Relaxed structures: R-3m Ba2PCl(10-14) on Pnma Ca3AsN(100)

3 cells of Ba2PCl(10-14) on 2 of Ca3AsN(100), with [20-2-1] along [010]; the film is strained by +3.5% and −3.8% in the plane and +0.3% along its normal. The learned potential PET-MAD placed the film on the substrate, for up to three pairs of terminations. DFT then relaxed up to 6 Å on each side of the interface, with the rest of the substrate held and the rest of the film rigid, and the same atoms of each slab alone.

The interface (28 As, 42 Ba, 84 Ca, 21 Cl, 28 N and 21 P atoms), relaxed in r2SCAN+rVV10:
224
Lattice="0 9.4959 0 -13.3986 0 0 0 0 60.48" pbc="T T F"
Ca -12.067 4.791 7.865
Ca -5.368 4.791 7.865
Ca -12.066 9.459 7.864
Ca -5.367 9.459 7.864
N -10.178 4.778 9.021
N -3.478 4.778 9.021
Ca -9.724 7.122 8.977
Ca -3.025 7.122 8.977
N -10.178 9.465 9.02
N -3.478 9.465 9.02
Ca -9.992 2.374 9.058
Ca -3.293 2.374 9.058
As -13.2 2.375 9.161
As -6.501 2.375 9.161
As -13.272 7.126 9.235
As -6.572 7.126 9.235
Ca -8.108 0.105 10.37
Ca -1.409 0.105 10.37
Ca -8.109 4.642 10.371
Ca -1.409 4.642 10.371
Ca -11.462 4.881 10.981
Ca -4.763 4.881 10.981
Ca -11.464 9.361 10.98
Ca -4.764 9.361 10.98
Ca -13.212 2.374 12.346
As -10.001 2.375 12.278
Ca -6.512 2.374 12.346
As -3.301 2.375 12.278
Ca -6.927 7.122 12.348
Ca -0.228 7.122 12.348
N -6.713 4.754 12.357
N -0.013 4.754 12.357
N -6.712 9.49 12.356
N -0.013 9.49 12.356
As -10.034 7.123 12.472
As -3.335 7.123 12.472
Ca -8.574 0.17 13.806
Ca -1.874 0.17 13.806
Ca -8.574 4.578 13.806
Ca -1.874 4.578 13.806
Ca -11.923 4.918 14.205
Ca -5.224 4.918 14.205
Ca -11.923 9.326 14.205
Ca -5.224 9.326 14.205
As -6.706 2.374 15.592
As -0.006 2.374 15.592
Ca -9.815 7.122 15.649
Ca -3.116 7.122 15.649
N -10.049 0 15.678
N -3.35 0 15.678
Ca -10.283 2.374 15.707
Ca -3.583 2.374 15.707
N -10.049 4.748 15.678
N -3.35 4.748 15.678
As -13.392 7.122 15.764
As -6.693 7.122 15.764
Ca -8.175 0.17 17.151
Ca -1.475 0.17 17.151
Ca -8.175 4.578 17.151
Ca -1.475 4.578 17.151
Ca -11.524 4.918 17.55
Ca -4.825 4.918 17.55
Ca -11.524 9.326 17.55
Ca -4.825 9.326 17.55
As -10.043 2.374 18.937
As -3.343 2.374 18.937
N -6.699 0 19.023
N 0 0 19.023
N -6.699 4.748 19.023
N 0 4.748 19.023
Ca -6.933 7.122 18.994
Ca -0.234 7.122 18.994
Ca -13.165 2.374 19.052
Ca -6.466 2.374 19.052
As -10.055 7.122 19.109
As -3.356 7.122 19.109
Ca -8.574 0.17 20.496
Ca -1.874 0.17 20.496
Ca -8.574 4.578 20.496
Ca -1.874 4.578 20.496
Ca -11.923 4.918 20.895
Ca -5.224 4.918 20.895
Ca -11.923 9.326 20.895
Ca -5.224 9.326 20.895
As -6.706 2.374 22.282
As -0.006 2.374 22.282
Ca -9.815 7.122 22.339
Ca -3.116 7.122 22.339
N -10.049 0 22.368
N -3.35 0 22.368
Ca -10.283 2.374 22.397
Ca -3.583 2.374 22.397
N -10.049 4.748 22.368
N -3.35 4.748 22.368
As -13.392 7.122 22.454
As -6.693 7.122 22.454
Ca -8.175 0.17 23.841
Ca -1.475 0.17 23.841
Ca -8.175 4.578 23.841
Ca -1.475 4.578 23.841
Ca -11.524 4.918 24.24
Ca -4.825 4.918 24.24
Ca -11.524 9.326 24.24
Ca -4.825 9.326 24.24
As -10.062 2.366 25.505
As -3.38 2.397 25.577
N -13.384 0.012 25.727
Ca -13.098 2.372 25.683
Ca -6.456 2.365 25.699
N -6.697 4.747 25.717
N -0.006 4.731 25.732
Ca -6.994 7.116 25.71
As -3.306 7.125 25.685
Ca -0.157 7.126 25.698
N -6.704 9.481 25.739
As -10.125 7.13 25.816
Ca -1.915 0.262 27.033
Ca -1.938 4.545 27.046
Ca -8.684 0.257 27.101
Ca -8.665 4.482 27.097
Ca -11.992 4.854 27.71
Ca -5.382 4.874 27.708
Ca -5.363 9.329 27.734
Ca -11.989 9.369 27.739
Ca -3.101 7.157 28.6
As -6.788 2.34 28.839
As -0.169 2.308 28.848
Ca -3.693 2.38 28.929
N -9.973 4.668 28.947
Ca -10.008 7.074 28.948
N -3.258 0.018 28.957
N -9.913 0.054 29.08
N -3.347 4.812 29.065
As -6.889 7.037 29.111
As -0.111 7.107 29.113
Ca -10.52 2.4 29.314
Ca -7.956 0.035 30.215
Ca -1.44 0.036 30.23
Ca -1.366 4.583 30.195
Ca -8.168 4.538 30.349
Ba -4.507 6.046 31.472
Ba -12.978 6.68 32.606
P -10.722 4.512 32.842
P -1.949 4.473 32.901
Cl -6.641 9.257 32.913
Ba -4.278 2.217 33.012
Ba -13.022 2.318 33.014
P -6.573 4.433 33.008
Cl -1.76 9.283 32.978
Ba -8.589 6.704 33.203
Cl -10.845 9.105 33.204
Ba -8.701 2.202 33.311
Ba -1.999 4.367 36.021
Ba -10.921 4.328 36.131
Ba -6.348 4.327 36.143
Cl -13.1 6.851 36.138
P -4.191 2.077 36.173
P -13.132 2.15 36.222
P -8.649 2.13 36.333
Cl -8.658 6.84 36.332
Ba -1.952 9.375 36.307
Cl -4.202 6.83 36.416
Ba -10.932 9.415 36.392
Ba -6.39 9.367 36.363
Ba -13.121 1.938 39.419
Ba -8.655 1.938 39.419
Ba -4.189 1.938 39.419
Cl -10.889 4.469 39.523
Cl -6.423 4.469 39.523
Cl -1.957 4.469 39.523
P -10.888 9.217 39.523
P -6.422 9.217 39.523
P -1.956 9.217 39.523
Ba -13.121 7.001 39.628
Ba -8.655 7.001 39.628
Ba -4.189 7.001 39.628
Ba -10.888 8.999 42.692
Ba -6.422 8.999 42.692
Ba -1.956 8.999 42.692
Cl -13.122 2.035 42.796
Cl -8.656 2.035 42.796
Cl -4.19 2.035 42.796
P -13.121 6.783 42.796
P -8.655 6.783 42.796
P -4.189 6.783 42.796
Ba -10.888 4.567 42.901
Ba -6.422 4.567 42.901
Ba -1.956 4.567 42.901
Ba -13.121 6.565 45.965
Ba -8.655 6.565 45.965
Ba -4.189 6.565 45.965
P -10.888 4.349 46.069
P -6.422 4.349 46.069
P -1.956 4.349 46.069
Cl -10.889 9.096 46.069
Cl -6.423 9.096 46.069
Cl -1.957 9.096 46.069
Ba -13.121 2.132 46.174
Ba -8.655 2.132 46.174
Ba -4.189 2.132 46.174
Ba -10.887 4.153 49.24
Ba -6.421 4.153 49.24
Ba -1.955 4.153 49.24
P -13.123 1.948 49.354
P -8.657 1.948 49.354
P -4.19 1.948 49.354
Cl -13.121 6.701 49.385
Cl -8.655 6.701 49.385
Cl -4.189 6.701 49.385
Ba -10.892 9.241 49.429
Ba -6.426 9.241 49.429
Ba -1.96 9.241 49.429
Ba -13.125 1.746 52.479
Ba -8.659 1.746 52.479
Ba -4.193 1.746 52.479
P -10.892 9.019 52.533
P -6.426 9.019 52.533
P -1.96 9.019 52.533
Cl -10.887 4.376 52.554
Cl -6.42 4.376 52.554
Cl -1.954 4.376 52.554
Ba -13.123 6.952 52.659
Ba -8.657 6.952 52.659
Ba -4.191 6.952 52.659

The strained slab of R-3m Ba2PCl(10-14) alone (42 Ba, 21 Cl and 21 P atoms), relaxed in r2SCAN+rVV10:
84
Lattice="0 9.4959 0 -13.3986 0 0 0 0 33.6" pbc="T T F"
Ba -13.142 6.634 6.96
Ba -8.676 6.634 6.96
Ba -4.21 6.634 6.96
Ba -13.142 2.331 7.11
Ba -8.676 2.331 7.11
Ba -4.21 2.331 7.11
P -10.909 4.557 7.078
P -6.443 4.557 7.078
P -1.977 4.557 7.078
Cl -10.91 9.178 7.054
Cl -6.444 9.178 7.054
Cl -1.978 9.178 7.054
Ba -10.911 4.321 10.185
Ba -6.444 4.321 10.185
Ba -1.978 4.321 10.185
Cl -13.144 6.865 10.215
Cl -8.678 6.865 10.215
Cl -4.212 6.865 10.215
P -13.144 2.112 10.254
P -8.678 2.112 10.254
P -4.212 2.112 10.254
Ba -10.911 9.401 10.347
Ba -6.445 9.401 10.347
Ba -1.978 9.401 10.347
Ba -13.144 1.923 13.423
Ba -8.678 1.923 13.423
Ba -4.212 1.923 13.423
Cl -10.912 4.454 13.528
Cl -6.446 4.454 13.528
Cl -1.98 4.454 13.528
P -10.911 9.203 13.528
P -6.445 9.203 13.528
P -1.979 9.203 13.528
Ba -13.145 6.986 13.633
Ba -8.678 6.986 13.633
Ba -4.212 6.986 13.633
Ba -10.911 8.985 16.696
Ba -6.445 8.985 16.696
Ba -1.979 8.985 16.696
Cl -13.145 2.02 16.801
Cl -8.679 2.02 16.801
Cl -4.213 2.02 16.801
P -13.144 6.768 16.801
P -8.678 6.768 16.801
P -4.212 6.768 16.801
Ba -10.911 4.552 16.906
Ba -6.445 4.552 16.906
Ba -1.979 4.552 16.906
Ba -13.144 6.551 19.969
Ba -8.678 6.551 19.969
Ba -4.212 6.551 19.969
P -10.911 4.334 20.074
P -6.445 4.334 20.074
P -1.979 4.334 20.074
Cl -10.912 9.082 20.074
Cl -6.446 9.082 20.074
Cl -1.98 9.082 20.074
Ba -13.145 2.118 20.179
Ba -8.678 2.118 20.179
Ba -4.212 2.118 20.179
Ba -10.911 4.138 23.245
Ba -6.444 4.138 23.245
Ba -1.978 4.138 23.245
P -13.146 1.933 23.359
P -8.68 1.933 23.359
P -4.214 1.933 23.359
Cl -13.145 6.686 23.39
Cl -8.678 6.686 23.39
Cl -4.212 6.686 23.39
Ba -10.916 9.226 23.434
Ba -6.449 9.226 23.434
Ba -1.983 9.226 23.434
Ba -13.149 1.732 26.484
Ba -8.682 1.732 26.484
Ba -4.216 1.732 26.484
P -10.915 9.005 26.537
P -6.449 9.005 26.537
P -1.983 9.005 26.537
Cl -10.91 4.362 26.559
Cl -6.444 4.362 26.559
Cl -1.977 4.362 26.559
Ba -13.146 6.937 26.663
Ba -8.68 6.937 26.663
Ba -4.214 6.937 26.663

The interface (28 As, 42 Ba, 84 Ca, 21 Cl, 28 N and 21 P atoms), relaxed in r2SCAN+rVV10:
224
Lattice="0 9.4959 0 -13.3986 0 0 0 0 60.48" pbc="T T F"
Ca -7.816 0.003 7.845
Ca -1.116 0.003 7.845
Ca -12.214 4.774 7.931
Ca -5.515 4.774 7.931
Ca -10.19 2.331 9.024
Ca -3.49 2.331 9.024
N -9.724 9.48 8.988
N -3.025 9.48 8.988
N -10.305 4.74 9.058
N -3.606 4.74 9.058
Ca -9.93 7.116 9.057
Ca -3.23 7.116 9.057
As -13.325 2.322 9.251
As -6.625 2.322 9.251
As -13.395 7.115 9.277
As -6.695 7.115 9.277
Ca -8.221 4.609 10.445
Ca -1.522 4.609 10.445
Ca -11.745 9.379 10.651
Ca -5.046 9.379 10.651
Ca -8.408 0.146 10.854
Ca -1.708 0.146 10.854
Ca -11.526 4.861 11.037
Ca -4.826 4.861 11.037
As -10.049 2.382 12.346
As -3.35 2.382 12.346
Ca -13.172 2.372 12.431
Ca -6.473 2.372 12.431
N -6.735 4.745 12.435
N -0.036 4.745 12.435
Ca -6.896 7.112 12.391
Ca -0.197 7.112 12.391
N -13.391 9.489 12.449
N -6.692 9.489 12.449
As -10.073 7.176 12.466
As -3.374 7.176 12.466
Ca -8.574 0.17 13.879
Ca -1.874 0.17 13.879
Ca -8.574 4.578 13.879
Ca -1.874 4.578 13.879
Ca -11.923 4.918 14.278
Ca -5.224 4.918 14.278
Ca -11.923 9.326 14.278
Ca -5.224 9.326 14.278
As -6.706 2.374 15.665
As -0.006 2.374 15.665
Ca -9.815 7.122 15.722
Ca -3.116 7.122 15.722
N -10.049 0 15.751
N -3.35 0 15.751
Ca -10.283 2.374 15.78
Ca -3.583 2.374 15.78
N -10.049 4.748 15.751
N -3.35 4.748 15.751
As -13.392 7.122 15.837
As -6.693 7.122 15.837
Ca -8.175 0.17 17.224
Ca -1.475 0.17 17.224
Ca -8.175 4.578 17.224
Ca -1.475 4.578 17.224
Ca -11.524 4.918 17.623
Ca -4.825 4.918 17.623
Ca -11.524 9.326 17.623
Ca -4.825 9.326 17.623
As -10.043 2.374 19.01
As -3.343 2.374 19.01
N -6.699 0 19.096
N 0 0 19.096
Ca -13.165 2.374 19.125
Ca -6.466 2.374 19.125
N -6.699 4.748 19.096
N 0 4.748 19.096
Ca -6.933 7.122 19.067
Ca -0.234 7.122 19.067
As -10.055 7.122 19.182
As -3.356 7.122 19.182
Ca -8.574 0.17 20.569
Ca -1.874 0.17 20.569
Ca -8.574 4.578 20.569
Ca -1.874 4.578 20.569
Ca -11.923 4.918 20.968
Ca -5.224 4.918 20.968
Ca -11.923 9.326 20.968
Ca -5.224 9.326 20.968
N -10.049 0 22.441
N -3.35 0 22.441
As -6.706 2.374 22.355
As -0.006 2.374 22.355
N -10.049 4.748 22.441
N -3.35 4.748 22.441
Ca -9.815 7.122 22.412
Ca -3.116 7.122 22.412
Ca -10.283 2.374 22.47
Ca -3.583 2.374 22.47
As -13.392 7.122 22.527
As -6.693 7.122 22.527
Ca -8.175 0.17 23.914
Ca -1.475 0.17 23.914
Ca -8.175 4.578 23.914
Ca -1.475 4.578 23.914
Ca -11.524 4.918 24.313
Ca -4.825 4.918 24.313
Ca -11.524 9.326 24.313
Ca -4.825 9.326 24.313
As -10.029 2.307 25.701
Ca -6.967 7.122 25.744
N -0.01 0.008 25.765
As -3.341 2.319 25.778
Ca -13.146 2.387 25.775
Ca -6.518 2.375 25.826
N -0.006 4.744 25.781
N -6.652 4.76 25.783
As -10.058 7.116 25.843
Ca -0.21 7.123 25.765
N -6.698 9.475 25.774
As -3.327 7.126 25.882
Ca -8.583 4.598 27.157
Ca -1.887 4.591 27.174
Ca -11.692 9.334 27.368
Ca -5.02 9.348 27.371
Ca -1.612 0.242 27.494
Ca -8.376 0.1 27.592
Ca -11.88 4.873 27.729
Ca -5.255 4.927 27.789
As -13.358 2.309 28.926
As -6.725 2.333 28.926
Ca -2.954 7.272 28.915
N -9.875 4.717 28.989
Ca -10.253 2.4 29.073
Ca -3.556 2.388 29.076
As -13.352 7.141 29.09
Ca -9.937 7.081 29.14
N -10.316 0.004 29.167
N -3.658 0.026 29.222
As -6.818 7.083 29.199
N -3.193 4.842 29.255
Ca -1.117 4.594 30.274
Ca -8.102 4.539 30.412
Ca -12.155 9.463 30.417
Ca -5.628 9.469 30.352
Ba -4.188 5.911 31.606
P -10.259 4.545 32.895
Ba -12.709 6.601 32.85
P -6.201 4.274 33.028
P -1.583 4.509 33.041
Cl -10.653 9.118 33.043
Ba -8.278 2.057 33.131
Ba -3.66 2.129 33.147
Ba -12.66 2.404 33.135
Ba -8.095 6.707 33.141
Cl -5.836 9.103 33.109
Cl -1.093 9.306 33.06
Ba -5.918 4.221 36.122
Ba -10.369 4.252 36.142
Ba -1.542 4.328 36.179
Cl -12.62 6.772 36.202
P -8.182 1.979 36.271
P -3.691 2.024 36.252
P -12.651 2.133 36.281
Cl -8.174 6.797 36.312
Ba -1.459 9.319 36.319
Ba -10.471 9.35 36.391
Ba -5.898 9.287 36.407
Cl -3.751 6.75 36.451
Ba -12.641 1.866 39.44
Ba -8.175 1.866 39.44
Ba -3.709 1.866 39.44
Cl -10.409 4.397 39.545
Cl -5.943 4.397 39.545
Cl -1.476 4.397 39.545
P -10.408 9.145 39.545
P -5.941 9.145 39.545
P -1.475 9.145 39.545
Ba -12.641 6.929 39.65
Ba -8.175 6.929 39.65
Ba -3.709 6.929 39.65
Ba -10.408 8.927 42.714
Ba -5.942 8.927 42.714
Ba -1.475 8.927 42.714
Cl -12.642 1.962 42.818
Cl -8.176 1.962 42.818
Cl -3.709 1.962 42.818
P -12.641 6.711 42.818
P -8.175 6.711 42.818
P -3.708 6.711 42.818
Ba -10.408 4.495 42.923
Ba -5.942 4.495 42.923
Ba -1.476 4.495 42.923
Ba -12.641 6.493 45.987
Ba -8.175 6.493 45.987
Ba -3.709 6.493 45.987
P -10.408 4.277 46.091
P -5.941 4.277 46.091
P -1.475 4.277 46.091
Cl -10.409 9.024 46.091
Cl -5.943 9.024 46.091
Cl -1.476 9.024 46.091
Ba -12.641 2.06 46.196
Ba -8.175 2.06 46.196
Ba -3.709 2.06 46.196
Ba -10.407 4.08 49.262
Ba -5.941 4.08 49.262
Ba -1.475 4.08 49.262
P -12.642 1.876 49.376
P -8.176 1.876 49.376
P -3.71 1.876 49.376
Cl -12.641 6.629 49.407
Cl -8.175 6.629 49.407
Cl -3.709 6.629 49.407
Ba -10.412 9.168 49.451
Ba -5.946 9.168 49.451
Ba -1.48 9.168 49.451
Ba -12.645 1.674 52.501
Ba -8.179 1.674 52.501
Ba -3.713 1.674 52.501
Cl -10.406 4.304 52.576
Cl -5.94 4.304 52.576
Cl -1.474 4.304 52.576
P -10.412 8.947 52.554
P -5.946 8.947 52.554
P -1.48 8.947 52.554
Ba -12.643 6.879 52.681
Ba -8.177 6.879 52.681
Ba -3.711 6.879 52.681
